Relaxed point defects in BiMn2O6 (P-31m)

Each is one defect in a periodic cell, named by the atoms that it adds and removes. Nearby atoms may have rearranged, and its site needn't be the most stable one. Unless it was free, the lattice is the bulk crystal's, which may come from another functional.

One O vacancy (Bi8Mn16O47, net moment 43.5 μB), relaxed in r2SCAN+U:
71
Lattice="0 0 -9.4301 -4.9542 -8.5809 0 -4.9542 8.5809 0" pbc="T T T"
O -3.454 -5.944 -8.888
O -5.664 -4.293 -8.899
O -3.486 -2.692 -8.905
O -5.981 -1.598 -8.854
O -1.038 -1.614 -8.918
O -3.205 0 -8.888
O -5.981 1.598 -8.854
O -1.038 1.614 -8.918
O -3.486 2.692 -8.905
O -5.664 4.293 -8.899
O -3.454 5.944 -8.888
Mn -5.058 -5.736 -7.879
Mn -4.996 -2.878 -7.858
Mn -2.558 -1.432 -7.857
Mn -2.558 1.432 -7.857
Mn -4.996 2.878 -7.858
Mn -5.058 5.736 -7.879
Mn -7.458 -1.561 -7.732
Mn -7.458 1.561 -7.732
O -4.147 -7.076 -6.885
O -6.9 0 -6.885
O -4.147 7.076 -6.885
O -4.356 -4.314 -6.841
O -1.634 -2.701 -6.822
O -4.103 -1.612 -6.8
O -1.916 0 -6.816
O -4.103 1.612 -6.8
O -1.634 2.701 -6.822
O -4.356 4.314 -6.841
O -6.555 -2.725 -6.746
O -6.555 2.725 -6.746
Bi -5.012 0 -5.48
Bi -0.112 0 -5.468
Bi -2.583 -4.218 -5.445
Bi -2.583 4.218 -5.445
O -3.474 -5.873 -4.211
O -5.673 -4.25 -4.197
O -3.492 -2.654 -4.172
O -1.015 -1.623 -4.202
O -8.168 0 -4.186
O -3.183 0 -4.154
O -1.015 1.623 -4.202
O -3.492 2.654 -4.172
O -5.673 4.25 -4.197
O -3.474 5.873 -4.211
O -5.951 -1.543 -4.147
O -5.951 1.543 -4.147
Mn -5.03 -5.691 -3.168
Mn -5.03 5.691 -3.168
Mn -5.048 -2.832 -3.128
Mn -7.536 -1.428 -3.136
Mn -2.547 -1.436 -3.126
Mn -7.536 1.428 -3.136
Mn -2.547 1.436 -3.126
Mn -5.048 2.832 -3.128
O -4.147 -6.962 -2.142
O -4.389 -4.274 -2.119
O -6.602 -2.687 -2.095
O -1.64 -2.731 -2.12
O -4.103 -1.582 -2.081
O -1.831 0 -2.082
O -4.103 1.582 -2.081
O -6.602 2.687 -2.095
O -1.64 2.731 -2.12
O -4.389 4.274 -2.119
O -4.147 6.962 -2.142
O -6.972 0 -2.029
Bi -2.553 -4.29 -0.805
Bi -5.024 0 -0.779
Bi -0.099 0 -0.832
Bi -2.553 4.29 -0.805
